Relaxed structures: F-43m ZnS(110) on Cmce BaSiN2(010)

2 cells of ZnS(110) on 1 of BaSiN2(010), with [001] along [100]; the film is strained by +4.3% and −0.3% in the plane and −1.8% along its normal. The learned potential PET-MAD placed the film on the substrate, for up to three pairs of terminations. DFT then relaxed up to 6 Å on each side of the interface, with the rest of the substrate held and the rest of the film rigid, and the same atoms of each slab alone.

The interface (16 Ba, 32 N, 20 S, 16 Si and 20 Zn atoms), relaxed in r2SCAN+rVV10:
104
Lattice="5.5994 0 0 0 7.5741 0 0 0 56" pbc="T T F"
Ba 0.004 3.434 7.547
Ba 2.805 0.371 7.554
N 0 0.67 8.262
N 2.801 3.132 8.263
N 1.401 5.685 8.349
N 4.201 5.688 8.346
Si 2.802 4.818 8.828
Si 0.002 6.558 8.827
Si 0.003 1.087 9.988
Si 2.803 2.716 9.99
N 1.403 1.901 10.551
N 4.201 1.9 10.552
N 2.803 4.391 10.561
N 0.002 6.987 10.558
Ba 0.001 4.317 11.284
Ba 2.803 7.06 11.281
Ba 0 0.492 13.23
Ba 2.8 3.295 13.23
N 2.8 0.611 13.946
N 0 3.176 13.946
N 1.4 5.681 13.995
N 4.2 5.681 13.995
Si 0 4.85 14.54
Si 2.8 6.511 14.54
Si 2.8 1.063 15.661
Si 0 2.724 15.661
N 1.4 1.893 16.206
N 4.2 1.893 16.206
N 0 4.398 16.255
N 2.8 6.963 16.255
Ba 2.8 4.279 16.971
Ba 0 7.082 16.971
Ba 2.8 0.492 18.915
Ba 0 3.295 18.915
N 0 0.611 19.631
N 2.8 3.176 19.631
N 1.4 5.681 19.681
N 4.2 5.681 19.681
Si 2.8 4.85 20.226
Si 0 6.511 20.226
Si 0 1.063 21.346
Si 2.8 2.724 21.346
N 1.4 1.893 21.891
N 4.2 1.893 21.891
N 2.8 4.398 21.941
N 0 6.963 21.941
Ba 0 4.279 22.656
Ba 2.8 7.082 22.656
Ba 5.594 0.504 24.615
Ba 2.803 3.256 24.599
N 2.786 0.58 25.327
N 0.012 3.177 25.329
N 1.399 5.664 25.325
N 4.197 5.663 25.341
Si 0.004 4.853 25.903
Si 2.793 6.48 25.898
Si 2.793 1.006 27.067
Si 0.004 2.749 27.069
N 4.201 1.873 27.509
N 1.398 1.875 27.551
N 0.005 4.431 27.622
N 2.792 6.901 27.621
Ba 2.824 4.156 28.281
Ba 5.564 7.189 28.354
S 3.825 3.596 31.442
S 3.844 7.357 31.427
Zn 2.701 1.683 31.871
Zn 2.734 5.485 32.024
Zn 5.182 3.57 33.333
Zn 5.165 7.381 33.339
S 0.97 1.683 33.377
S 0.946 5.479 33.418
S 3.775 3.574 35.243
S 3.769 7.367 35.249
Zn 2.375 1.685 35.284
Zn 2.385 5.468 35.301
S 0.955 1.682 37.129
Zn 5.169 3.576 37.129
S 0.955 5.47 37.129
Zn 5.169 7.363 37.129
Zn 2.369 1.682 38.995
S 3.755 3.576 38.994
Zn 2.369 5.469 38.995
S 3.755 7.363 38.994
S 0.955 1.682 40.86
Zn 5.169 3.576 40.861
S 0.955 5.47 40.86
Zn 5.169 7.363 40.861
Zn 2.369 1.682 42.726
S 3.755 3.576 42.725
Zn 2.369 5.469 42.726
S 3.755 7.363 42.725
S 0.972 1.689 44.605
Zn 5.179 3.582 44.562
S 0.972 5.476 44.605
Zn 5.179 7.37 44.562
S 3.756 3.588 46.443
S 3.756 7.375 46.443
Zn 2.369 1.694 46.532
Zn 2.369 5.481 46.532
Zn 5.551 3.592 47.852
Zn 5.551 7.379 47.852
S 1.024 1.697 48.412
S 1.024 5.484 48.412

The strained slab of F-43m ZnS(110) alone (20 S and 20 Zn atoms), relaxed in r2SCAN+rVV10:
40
Lattice="5.5994 0 0 0 7.5741 0 0 0 30.24" pbc="T T F"
S 3.821 3.575 6.636
S 3.821 7.363 6.637
Zn 2.747 1.683 7.196
Zn 2.748 5.47 7.196
Zn 5.165 3.572 8.514
Zn 5.166 7.359 8.513
S 0.952 1.679 8.606
S 0.953 5.465 8.606
S 3.769 3.567 10.445
S 3.77 7.354 10.444
Zn 2.377 1.673 10.483
Zn 2.378 5.46 10.483
S 0.952 1.667 12.322
Zn 5.165 3.56 12.322
S 0.952 5.454 12.322
Zn 5.165 7.347 12.322
Zn 2.365 1.667 14.188
S 3.751 3.56 14.187
Zn 2.365 5.454 14.188
S 3.751 7.347 14.187
S 0.952 1.667 16.053
Zn 5.165 3.56 16.053
S 0.952 5.454 16.053
Zn 5.165 7.347 16.053
Zn 2.365 1.667 17.919
S 3.751 3.56 17.918
Zn 2.365 5.454 17.919
S 3.751 7.347 17.918
S 0.969 1.673 19.798
Zn 5.176 3.567 19.755
S 0.969 5.46 19.798
Zn 5.176 7.354 19.755
S 3.752 3.572 21.636
S 3.752 7.359 21.636
Zn 2.366 1.678 21.725
Zn 2.366 5.465 21.725
Zn 5.547 3.576 23.045
Zn 5.547 7.363 23.045
S 1.02 1.682 23.604
S 1.02 5.469 23.604
